Relaxed structures: Pm-3m PbTiO3(100) on P42/mnm MgF2(110)

5 cells of PbTiO3(100) on 4 of MgF2(110), with [02-1] along [1-12]; the film is strained by +4.4% and −2.6% in the plane and −0.4% along its normal. The learned potential PET-MAD placed the film on the substrate, for up to three pairs of terminations. DFT then relaxed up to 6 Å on each side of the interface, with the rest of the substrate held and the rest of the film rigid, and the same atoms of each slab alone.

The interface (96 F, 48 Mg, 75 O, 25 Pb and 25 Ti atoms), relaxed in r2SCAN+rVV10:
269
Lattice="6.0533 6.4861 0 -6.0533 6.4861 0 0 0 51.2" pbc="T T F"
F -0.003 0.006 6.506
F -3.029 6.492 6.506
F -0.003 6.492 6.506
F 3.024 6.492 6.506
F -1.512 2.018 7.705
F 1.515 2.018 7.705
F -1.511 4.469 7.693
F 1.515 4.469 7.693
Mg -4.542 6.487 7.657
Mg -1.515 6.487 7.657
Mg 1.512 6.487 7.657
Mg 4.538 6.487 7.657
F -1.512 8.504 7.705
F 1.515 8.504 7.705
F -1.511 10.955 7.693
F 1.515 10.955 7.693
Mg -3.025 3.244 7.912
Mg 0.002 3.243 7.912
Mg 3.028 3.244 7.912
Mg 0.002 9.73 7.912
F -3.029 6.482 9.063
F -0.002 6.482 9.063
F 3.025 6.482 9.063
F -0.002 12.968 9.063
F -3.027 3.248 9.819
F 0 3.248 9.819
F 3.027 3.248 9.819
F 0 9.734 9.819
Mg 0 0 11.036
Mg -3.026 6.486 11.036
Mg 0 6.486 11.036
Mg 3.027 6.486 11.036
Mg -1.513 3.245 11.116
Mg 1.513 3.245 11.116
F -4.539 5.201 11.074
F -1.513 5.201 11.074
F 1.514 5.201 11.074
F 4.541 5.201 11.074
F -4.54 7.774 11.069
F -1.513 7.774 11.069
F 1.514 7.774 11.069
F 4.54 7.774 11.069
Mg -1.513 9.731 11.116
Mg 1.513 9.731 11.116
F -3.027 3.243 12.367
F 0 3.243 12.367
F 3.027 3.243 12.367
F 0 9.729 12.367
F 0 0 13.05
F -3.027 6.486 13.05
F 0 6.486 13.05
F 3.027 6.486 13.05
F -1.513 1.963 14.33
F 1.513 1.963 14.33
Mg -3.027 3.243 14.33
Mg 0 3.243 14.33
Mg 3.027 3.243 14.33
F -1.513 4.523 14.33
F 1.513 4.523 14.33
Mg -4.54 6.486 14.33
Mg -1.513 6.486 14.33
Mg 1.513 6.486 14.33
Mg 4.54 6.486 14.33
F -1.513 8.45 14.33
F 1.513 8.45 14.33
Mg 0 9.729 14.33
F -1.513 11.009 14.33
F 1.513 11.009 14.33
F 0 0 15.61
F -3.027 6.486 15.61
F 0 6.486 15.61
F 3.027 6.486 15.61
F -3.027 3.243 16.293
F 0 3.243 16.293
F 3.027 3.243 16.293
F 0 9.729 16.293
Mg 0 0 17.573
Mg -1.513 3.243 17.573
Mg 1.513 3.243 17.573
F -4.54 5.206 17.573
F -1.513 5.206 17.573
F 1.513 5.206 17.573
F 4.54 5.206 17.573
Mg -3.027 6.486 17.573
Mg 0 6.486 17.573
Mg 3.027 6.486 17.573
F -4.54 7.766 17.573
F -1.513 7.766 17.573
F 1.513 7.766 17.573
F 4.54 7.766 17.573
Mg -1.513 9.729 17.573
Mg 1.513 9.729 17.573
F -3.027 3.243 18.853
F 0 3.243 18.853
F 3.027 3.243 18.853
F 0 9.729 18.853
F 0 0 19.536
F -3.027 6.486 19.536
F 0 6.486 19.536
F 3.027 6.486 19.536
F -1.508 1.957 20.792
F 1.51 1.965 20.815
Mg -3.022 3.241 20.779
Mg -0.002 3.239 20.828
Mg 3.025 3.241 20.827
F -1.507 4.525 20.822
Mg -4.571 6.493 20.837
Mg -1.499 6.486 20.837
Mg 1.502 6.489 20.845
Mg 4.568 6.486 20.838
F -1.508 8.451 20.835
F 1.509 8.45 20.813
Mg 0.001 9.735 20.81
F -1.515 11.011 20.823
F 1.515 11.017 20.816
F 1.51 4.524 20.856
F -3.055 6.51 22.081
F 3.061 6.498 22.098
F -0.006 0.014 22.208
F -0.001 6.488 22.162
F 3.049 9.7 22.705
F -0.029 3.15 22.801
F -3.027 9.705 22.8
F 0.02 9.789 22.766
F -1.581 5.253 24.009
Mg -3.032 6.525 23.983
Mg 3.033 6.456 24.012
F 1.555 7.706 24.049
Mg 1.578 9.719 23.999
Mg -1.573 3.261 24.068
Mg 1.468 3.261 24.107
F 1.57 5.21 24.094
F -1.543 7.745 24.145
Mg -1.464 9.701 24.076
F 4.552 5.198 24.2
F -4.543 7.774 24.231
F -4.509 5.261 24.293
Mg 0.003 6.462 24.294
F 4.495 7.718 24.411
Mg -0.001 12.967 24.471
F 0.138 9.443 25.233
F 2.999 9.737 25.224
F 3.043 3.261 25.287
F -0.115 3.632 25.271
O -0.038 6.265 26.356
O 0.011 0.096 26.543
Ti -0.58 4.737 27.061
O -2.498 5.298 27.081
O 2.45 7.737 27.061
O 3.722 5.241 27.187
Ti 4.313 7.409 27.242
O -3.66 7.835 27.226
Ti 0.661 8.851 27.182
Ti 3.104 3.581 27.259
O 1.283 3.999 27.35
Ti -4.231 6.156 27.271
O -1.193 9.066 27.299
O -1.214 2.642 27.356
O 1.189 10.496 27.395
Pb -2.924 3.655 28.941
Pb 1.867 6.212 28.923
Pb 0.685 2.388 29.002
O -0.592 4.815 28.989
Pb -1.795 7.534 28.977
O 0.648 8.34 29.027
O -4.367 6.017 29.09
O 4.373 7.106 29.054
O -2.958 9.752 29.148
Pb -0.595 11.319 29.188
O -1.195 2.676 31.031
O 1.204 3.976 31.019
Ti -0.556 4.87 31.038
O -2.43 5.263 31.027
O 2.449 7.804 31.018
O -1.183 9.125 31.033
O 1.222 10.422 31.018
O -0.006 0.021 31.118
Ti 3.06 3.525 31.08
O 3.669 5.247 31.073
Ti -4.186 6.15 31.089
O 0.03 6.573 31.126
Ti 4.296 7.434 31.079
O -3.624 7.874 31.118
Ti 0.662 8.687 31.052
Pb 0.651 2.12 33.001
Pb -2.981 3.417 33.001
O 3.075 3.414 33
O -0.557 4.711 33
O -4.189 6.008 33
Pb 1.861 6.012 33.001
Pb -1.771 7.309 33.001
O 4.286 7.305 33
O 0.654 8.603 33
Pb -0.56 11.2 33.001
O 0.047 0.174 34.958
O -1.166 2.768 34.956
Ti 3.073 3.416 34.958
O 1.258 4.065 34.958
Ti -0.559 4.713 34.958
O -2.374 5.363 34.958
O 3.676 5.362 34.956
Ti -4.191 6.01 34.958
O 0.044 6.659 34.956
Ti 4.284 7.307 34.958
O -3.588 7.957 34.956
O 2.469 7.957 34.958
Ti 0.652 8.604 34.958
O -1.163 9.254 34.958
O 1.255 10.551 34.956
Pb 0.651 2.12 36.916
Pb -2.981 3.417 36.916
O 3.075 3.414 36.915
O -0.557 4.711 36.915
O -4.189 6.008 36.915
Pb 1.861 6.012 36.916
Pb -1.771 7.309 36.916
O 4.286 7.305 36.915
O 0.654 8.603 36.915
Pb -0.56 11.2 36.916
O 0.047 0.174 38.873
O -1.166 2.768 38.871
Ti 3.073 3.416 38.873
O 1.258 4.065 38.873
Ti -0.559 4.713 38.873
O -2.374 5.363 38.873
O 3.676 5.362 38.871
Ti -4.191 6.01 38.873
O 0.044 6.659 38.871
Ti 4.284 7.307 38.873
O -3.588 7.957 38.871
O 2.469 7.957 38.873
Ti 0.652 8.604 38.873
O -1.163 9.254 38.873
O 1.255 10.551 38.871
Pb 0.597 2.392 40.79
O 3.071 3.299 40.831
Pb -3.035 3.689 40.79
O -0.561 4.597 40.831
O -4.193 5.894 40.831
Pb 1.807 6.283 40.79
O 4.282 7.191 40.831
Pb -1.825 7.58 40.79
O 0.65 8.488 40.831
Pb -0.614 11.472 40.79
O -1.152 2.665 42.822
Ti 3.076 3.577 42.84
O 1.2 3.89 42.815
Ti -0.556 4.874 42.84
O -2.432 5.188 42.815
O 3.691 5.26 42.822
Ti -4.188 6.172 42.84
O 6.043 6.485 42.815
O 0.058 6.557 42.822
Ti 4.286 7.469 42.84
O 2.411 7.782 42.815
O -3.574 7.854 42.822
Ti 0.654 8.766 42.84
O -1.221 9.079 42.815
O 1.269 10.449 42.822
Pb 0.623 2.614 44.705
O 3.032 3.258 44.708
Pb -3.009 3.911 44.705
O -0.6 4.556 44.708
O -4.232 5.853 44.708
Pb 1.834 6.506 44.705
O 4.242 7.15 44.708
Pb -1.798 7.803 44.705
O 0.61 8.447 44.708
Pb -0.588 11.695 44.705

The strained slab of Pm-3m PbTiO3(100) alone (75 O, 25 Pb and 25 Ti atoms), relaxed in r2SCAN+rVV10:
125
Lattice="6.0533 6.4861 0 -6.0533 6.4861 0 0 0 30.72" pbc="T T F"
O 2.428 7.832 6.541
O -1.194 9.114 6.53
O 0.005 0.055 6.559
O 1.239 3.92 6.567
O -2.405 5.232 6.576
O 1.24 10.451 6.639
O -1.178 2.641 6.661
Ti 3.101 3.566 6.745
O 3.652 5.251 6.673
O 0.015 6.504 6.689
O -3.611 7.793 6.694
Ti 0.678 8.774 6.739
Ti -0.579 4.811 6.753
Ti -4.223 6.101 6.756
Ti 4.287 7.443 6.75
Pb -1.771 7.493 8.322
Pb 0.67 2.31 8.373
Pb 1.834 6.221 8.381
Pb -2.99 3.632 8.524
Pb -0.59 11.428 8.547
O 3.08 3.314 8.564
O -0.576 4.586 8.574
O -4.221 5.879 8.578
O 4.271 7.211 8.567
O 0.648 8.526 8.556
O 0.011 0.037 10.539
O -2.412 5.23 10.539
O -1.192 2.668 10.589
Ti 3.07 3.53 10.582
O 1.224 3.947 10.556
Ti -0.541 4.84 10.586
O 3.672 5.247 10.569
Ti -4.177 6.148 10.593
O 0.03 6.557 10.582
Ti 4.278 7.443 10.591
O 2.437 7.836 10.55
O -3.607 7.859 10.588
Ti 0.638 8.718 10.585
O -1.195 9.139 10.56
O 1.237 10.437 10.57
Pb 0.653 2.113 12.507
Pb -2.979 3.41 12.507
O 3.077 3.407 12.507
O -0.555 4.704 12.507
O -4.187 6.001 12.507
Pb 1.864 6.005 12.507
Pb -1.768 7.302 12.507
O 4.288 7.298 12.507
O 0.656 8.596 12.507
Pb -0.558 11.194 12.507
O 0.05 0.167 14.465
O -1.164 2.761 14.463
Ti 3.075 3.409 14.464
O 1.26 4.058 14.465
Ti -0.557 4.706 14.464
O -2.372 5.356 14.465
O 3.679 5.355 14.463
Ti -4.189 6.003 14.464
O 0.047 6.652 14.463
Ti 4.286 7.3 14.464
O -3.585 7.949 14.463
O 2.471 7.95 14.465
Ti 0.654 8.598 14.464
O -1.161 9.247 14.465
O 1.257 10.544 14.463
Pb 0.653 2.113 16.422
Pb -2.979 3.41 16.422
O 3.077 3.407 16.422
O -0.555 4.704 16.422
O -4.187 6.001 16.422
Pb 1.864 6.005 16.422
Pb -1.768 7.302 16.422
O 4.288 7.298 16.422
O 0.656 8.596 16.422
Pb -0.558 11.194 16.422
O 0.05 0.167 18.38
O -1.164 2.761 18.378
Ti 3.075 3.409 18.379
O 1.26 4.058 18.38
Ti -0.557 4.706 18.379
O -2.372 5.356 18.38
O 3.679 5.355 18.378
Ti -4.189 6.003 18.379
O 0.047 6.652 18.378
Ti 4.286 7.3 18.379
O -3.585 7.949 18.378
O 2.471 7.95 18.38
Ti 0.654 8.598 18.379
O -1.161 9.247 18.38
O 1.257 10.544 18.378
Pb 0.599 2.385 20.297
O 3.073 3.292 20.337
Pb -3.033 3.682 20.297
O -0.559 4.59 20.337
O -4.191 5.887 20.337
Pb 1.81 6.276 20.297
O 4.284 7.184 20.337
Pb -1.822 7.574 20.297
O 0.652 8.481 20.337
Pb -0.612 11.465 20.297
O -1.15 2.658 22.328
Ti 3.078 3.57 22.347
O 1.202 3.884 22.322
Ti -0.554 4.867 22.347
O -2.429 5.181 22.322
O 3.693 5.253 22.328
Ti -4.186 6.165 22.347
O 0.061 6.55 22.328
O 6.045 6.478 22.322
Ti 4.289 7.462 22.347
O -3.571 7.847 22.328
O 2.413 7.775 22.322
Ti 0.657 8.759 22.347
O -1.219 9.072 22.322
O 1.271 10.442 22.328
Pb 0.625 2.607 24.212
O 3.034 3.251 24.215
Pb -3.007 3.904 24.212
O -0.598 4.548 24.215
O -4.23 5.846 24.215
Pb 1.836 6.499 24.212
O 4.245 7.143 24.215
Pb -1.796 7.796 24.212
O 0.613 8.44 24.215
Pb -0.585 11.688 24.212

The interface (96 F, 48 Mg, 75 O, 25 Pb and 25 Ti atoms), relaxed in r2SCAN+rVV10:
269
Lattice="6.0533 6.4861 0 -6.0533 6.4861 0 0 0 53.76" pbc="T T F"
F -0.003 0.006 7.404
F -3.029 6.492 7.404
F -0.003 6.492 7.404
F 3.024 6.492 7.404
F -1.512 2.018 8.602
F 1.515 2.018 8.602
F -1.511 4.469 8.591
F 1.515 4.469 8.591
Mg -4.542 6.487 8.555
Mg -1.515 6.487 8.555
Mg 1.512 6.487 8.555
Mg 4.538 6.487 8.555
F -1.512 8.504 8.602
F 1.515 8.504 8.602
F -1.511 10.955 8.591
F 1.515 10.955 8.591
Mg -3.025 3.244 8.809
Mg 0.002 3.243 8.809
Mg 3.028 3.244 8.809
Mg 0.002 9.73 8.809
F -3.029 6.482 9.96
F -0.002 6.482 9.96
F 3.025 6.482 9.96
F -0.002 12.968 9.96
F -3.027 3.248 10.717
F 0 3.248 10.717
F 3.027 3.248 10.717
F 0 9.734 10.717
Mg 0 0 11.933
Mg -3.026 6.486 11.933
Mg 0 6.486 11.933
Mg 3.027 6.486 11.933
Mg -1.513 3.245 12.014
Mg 1.513 3.245 12.014
F -4.539 5.201 11.971
F -1.513 5.201 11.971
F 1.514 5.201 11.971
F 4.541 5.201 11.971
F -4.54 7.774 11.966
F -1.513 7.774 11.966
F 1.514 7.774 11.966
F 4.54 7.774 11.966
Mg -1.513 9.731 12.014
Mg 1.513 9.731 12.014
F -3.027 3.243 13.264
F 0 3.243 13.264
F 3.027 3.243 13.264
F 0 9.729 13.264
F 0 0 13.948
F -3.027 6.486 13.948
F 0 6.486 13.948
F 3.027 6.486 13.948
F -1.513 1.963 15.227
F 1.513 1.963 15.227
Mg -3.027 3.243 15.227
Mg 0 3.243 15.227
Mg 3.027 3.243 15.227
F -1.513 4.523 15.227
F 1.513 4.523 15.227
Mg -4.54 6.486 15.227
Mg -1.513 6.486 15.227
Mg 1.513 6.486 15.227
Mg 4.54 6.486 15.227
F -1.513 8.45 15.227
F 1.513 8.45 15.227
Mg 0 9.729 15.227
F -1.513 11.009 15.227
F 1.513 11.009 15.227
F 0 0 16.507
F -3.027 6.486 16.507
F 0 6.486 16.507
F 3.027 6.486 16.507
F -3.027 3.243 17.191
F 0 3.243 17.191
F 3.027 3.243 17.191
F 0 9.729 17.191
Mg 0 0 18.471
Mg -1.513 3.243 18.471
Mg 1.513 3.243 18.471
F -4.54 5.206 18.471
F -1.513 5.206 18.471
F 1.513 5.206 18.471
F 4.54 5.206 18.471
Mg -3.027 6.486 18.471
Mg 0 6.486 18.471
Mg 3.027 6.486 18.471
F -4.54 7.766 18.471
F -1.513 7.766 18.471
F 1.513 7.766 18.471
F 4.54 7.766 18.471
Mg -1.513 9.729 18.471
Mg 1.513 9.729 18.471
F -3.027 3.243 19.75
F 0 3.243 19.75
F 3.027 3.243 19.75
F 0 9.729 19.75
F 0 0 20.434
F -3.027 6.486 20.434
F 0 6.486 20.434
F 3.027 6.486 20.434
F -1.518 1.956 21.727
F 1.51 1.957 21.725
Mg 3.022 3.244 21.731
F -1.513 4.528 21.725
F 1.506 4.528 21.724
Mg -4.541 6.485 21.694
Mg -1.511 6.485 21.701
Mg 1.515 6.485 21.714
Mg 4.533 6.487 21.706
F -1.515 8.443 21.723
F 1.516 8.442 21.726
Mg 0.001 9.728 21.732
F -1.514 11.014 21.719
F 1.512 11.014 21.718
Mg -3.026 3.244 21.761
Mg -0.006 3.241 21.76
F -0.002 0.011 22.994
F -3.029 6.47 22.995
F -0.002 6.486 23.016
F 3.025 6.483 23.031
F -3.024 3.249 23.73
F -0.022 3.237 23.733
F 3.012 3.25 23.682
F 0.01 9.729 23.687
Mg -0.003 0.012 24.919
Mg -3.034 6.476 24.923
Mg -0.011 6.513 24.958
Mg 3.023 6.459 24.991
F -1.542 7.727 25.025
Mg -1.51 9.73 25.02
Mg 1.515 3.232 25.078
F 1.484 5.249 25.108
F 4.56 5.248 25.063
F -4.557 5.255 25.076
F -4.536 7.72 25.073
F 1.522 7.716 25.124
F 4.528 7.715 25.143
Mg 1.488 9.738 25.095
Mg -1.531 3.243 25.17
F -1.51 5.26 25.153
F 3.053 3.289 26.193
F -0.042 9.665 26.223
F 0.028 3.211 26.267
F 2.971 9.763 26.262
Pb 0.666 4.341 28.607
Pb -2.932 5.602 28.628
O 3.119 6.363 28.576
O -0.537 7.603 28.61
Pb -1.739 9.617 28.643
O 0.722 11.554 28.635
Pb -0.497 0.548 28.708
O 1.875 2.399 28.675
O -1.676 3.72 28.681
Pb 1.872 8.354 28.679
Ti 1.881 2.121 30.529
O 2.485 4.335 30.519
O -3.514 4.401 30.51
O -1.186 5.629 30.529
O 4.95 5.702 30.511
Ti 3.063 6.03 30.468
O 1.318 6.988 30.534
Ti -0.569 7.311 30.484
O 3.696 8.207 30.538
O 0.069 9.517 30.518
Ti 0.658 11.217 30.512
O 0.122 3.101 30.576
Ti -1.74 3.414 30.555
O -4.814 6.922 30.557
O -2.306 8.275 30.564
O 1.885 2.404 32.535
O -1.77 3.696 32.527
O 3.079 6.274 32.514
O -0.538 7.577 32.524
O 0.658 11.464 32.515
Pb -0.516 0.718 32.565
Pb 0.74 4.63 32.558
Pb -2.914 5.925 32.563
Pb 1.899 8.488 32.558
Pb -1.708 9.802 32.556
Ti 1.869 2.277 34.479
O 0.054 2.926 34.479
Ti -1.763 3.574 34.479
O -3.578 4.223 34.479
O 2.472 4.223 34.477
O -1.16 5.52 34.477
O 4.897 5.521 34.479
Ti 3.08 6.168 34.479
O -4.792 6.817 34.477
O 1.265 6.818 34.479
Ti -0.552 7.465 34.479
O -2.367 8.115 34.479
O 3.683 8.115 34.477
O 0.051 9.412 34.477
Ti 0.659 11.357 34.479
Pb -0.553 0.981 36.437
O 1.871 2.275 36.436
O -1.761 3.572 36.436
Pb 0.657 4.873 36.437
Pb -2.974 6.17 36.437
O 3.082 6.166 36.436
O -0.55 7.464 36.436
Pb 1.868 8.764 36.437
Pb -1.764 10.062 36.437
O 0.66 11.355 36.436
Ti 1.869 2.277 38.394
O 0.054 2.926 38.394
Ti -1.763 3.574 38.394
O -3.578 4.223 38.394
O 2.472 4.223 38.392
O -1.16 5.52 38.392
O 4.897 5.521 38.394
Ti 3.08 6.168 38.394
O -4.792 6.817 38.392
O 1.265 6.818 38.394
Ti -0.552 7.465 38.394
O -2.367 8.115 38.394
O 3.683 8.115 38.392
O 0.051 9.412 38.392
Ti 0.659 11.357 38.394
Pb -0.553 0.981 40.352
O 1.871 2.275 40.351
O -1.761 3.572 40.351
Pb 0.657 4.873 40.352
Pb -2.974 6.17 40.352
O 3.082 6.166 40.351
O -0.55 7.464 40.351
Pb 1.868 8.764 40.352
Pb -1.764 10.062 40.352
O 0.66 11.355 40.351
Ti 1.847 2.17 42.261
O 0.081 2.991 42.301
Ti -1.785 3.467 42.261
O -3.551 4.289 42.301
O 2.503 4.299 42.265
O -1.129 5.596 42.265
O 4.924 5.586 42.301
Ti 3.058 6.061 42.261
O -4.761 6.893 42.265
O 1.292 6.883 42.301
Ti -0.574 7.358 42.261
O -2.34 8.18 42.301
O 3.713 8.191 42.265
O 0.081 9.488 42.265
Ti 0.637 11.25 42.261
O 1.871 2.236 44.286
O -1.761 3.533 44.286
O 3.082 6.127 44.286
O -0.55 7.424 44.286
O 0.661 11.316 44.286
Pb -0.579 1.123 44.428
Pb 0.632 5.014 44.428
Pb -3 6.312 44.428
Pb 1.843 8.906 44.428
Pb -1.789 10.203 44.428
Ti 1.866 2.422 46.098
Ti -1.766 3.719 46.098
Ti 3.076 6.314 46.098
Ti -0.556 7.611 46.098
Ti 0.655 11.503 46.098
O 2.46 4.129 46.162
O -1.172 5.427 46.162
O -4.804 6.724 46.162
O 3.67 8.021 46.162
O 0.038 9.318 46.162
O 0.031 2.839 46.313
O -3.601 4.136 46.313
O 4.874 5.433 46.313
O 1.242 6.73 46.313
O -2.39 8.027 46.313

The strained slab of Pm-3m PbTiO3(100) alone (75 O, 25 Pb and 25 Ti atoms), relaxed in r2SCAN+rVV10:
125
Lattice="6.0533 6.4861 0 -6.0533 6.4861 0 0 0 30.72" pbc="T T F"
O 1.896 2.441 6.527
O -1.735 3.739 6.527
Pb 0.689 4.39 6.531
Pb -2.943 5.688 6.532
O 3.106 6.333 6.527
Pb 5.53 6.985 6.531
O -0.526 7.63 6.527
Pb 1.898 8.281 6.531
Pb -1.733 9.579 6.531
O 0.684 11.523 6.527
Ti 1.86 2.136 8.394
O 0.101 3.112 8.421
Ti -1.772 3.434 8.394
O 2.451 4.339 8.412
O -3.532 4.41 8.421
O -1.182 5.636 8.412
O 4.943 5.707 8.421
Ti 3.071 6.028 8.394
O -4.813 6.933 8.412
O 1.311 7.004 8.421
Ti -0.561 7.325 8.395
O 3.661 8.23 8.411
O -2.321 8.301 8.421
O 0.029 9.528 8.412
Ti 0.65 11.217 8.393
Pb -0.507 0.734 10.443
O 1.862 2.402 10.406
O -1.771 3.699 10.406
Pb 0.703 4.626 10.443
Pb -2.929 5.923 10.443
O 3.073 6.293 10.406
O -0.559 7.591 10.406
Pb 1.914 8.518 10.443
Pb -1.718 9.815 10.443
O 0.651 11.482 10.406
Ti 1.861 2.29 12.361
O 0.046 2.94 12.361
Ti -1.771 3.587 12.361
O -3.586 4.237 12.361
O 2.464 4.236 12.359
O -1.168 5.534 12.359
O 4.888 5.534 12.361
Ti 3.071 6.181 12.361
O -4.8 6.831 12.359
O 1.256 6.831 12.361
Ti -0.561 7.479 12.361
O -2.376 8.129 12.361
O 3.674 8.128 12.359
O 0.042 9.425 12.359
Ti 0.65 11.37 12.361
Pb -0.562 0.994 14.319
O 1.862 2.288 14.318
O -1.77 3.585 14.318
Pb 0.649 4.886 14.319
Pb -2.983 6.183 14.319
O 3.073 6.18 14.318
O -0.559 7.477 14.318
Pb 1.86 8.778 14.319
Pb -1.772 10.075 14.319
O 0.652 11.369 14.318
Ti 1.861 2.29 16.276
O 0.046 2.94 16.276
Ti -1.771 3.587 16.276
O -3.586 4.237 16.276
O 2.464 4.236 16.274
O -1.168 5.534 16.274
O 4.888 5.534 16.276
Ti 3.071 6.181 16.276
O -4.8 6.831 16.274
O 1.256 6.831 16.276
Ti -0.561 7.479 16.276
O -2.376 8.129 16.276
O 3.674 8.128 16.274
O 0.042 9.425 16.274
Ti 0.65 11.37 16.276
Pb -0.562 0.994 18.234
O 1.862 2.288 18.233
O -1.77 3.585 18.233
Pb 0.649 4.886 18.234
Pb -2.983 6.183 18.234
O 3.073 6.18 18.233
O -0.559 7.477 18.233
Pb 1.86 8.778 18.234
Pb -1.772 10.075 18.234
O 0.652 11.369 18.233
Ti 1.839 2.183 20.143
Ti -1.793 3.48 20.143
O 2.494 4.312 20.147
O -1.138 5.609 20.147
Ti 3.049 6.074 20.143
O -4.77 6.907 20.147
Ti -0.583 7.372 20.143
O 3.705 8.204 20.147
O 0.073 9.501 20.147
Ti 0.628 11.263 20.143
O 0.073 3.005 20.183
O -3.559 4.302 20.183
O 4.915 5.599 20.183
O 1.283 6.896 20.183
O -2.349 8.194 20.183
O 1.863 2.249 22.168
O -1.769 3.546 22.168
O 3.074 6.141 22.168
O -0.558 7.438 22.168
O 0.652 11.329 22.168
Pb -0.587 1.136 22.31
Pb 0.623 5.028 22.31
Pb -3.009 6.325 22.31
Pb 1.834 8.919 22.31
Pb -1.798 10.216 22.31
Ti 1.857 2.435 23.98
Ti -1.775 3.733 23.98
O 2.451 4.143 24.044
O -1.181 5.44 24.044
Ti 3.068 6.327 23.98
O -4.813 6.737 24.044
Ti -0.564 7.624 23.98
O 3.662 8.034 24.044
O 0.03 9.332 24.044
Ti 0.646 11.516 23.98
O 0.023 2.852 24.195
O -3.609 4.149 24.195
O 4.865 5.446 24.195
O 1.233 6.744 24.195
O -2.398 8.041 24.195
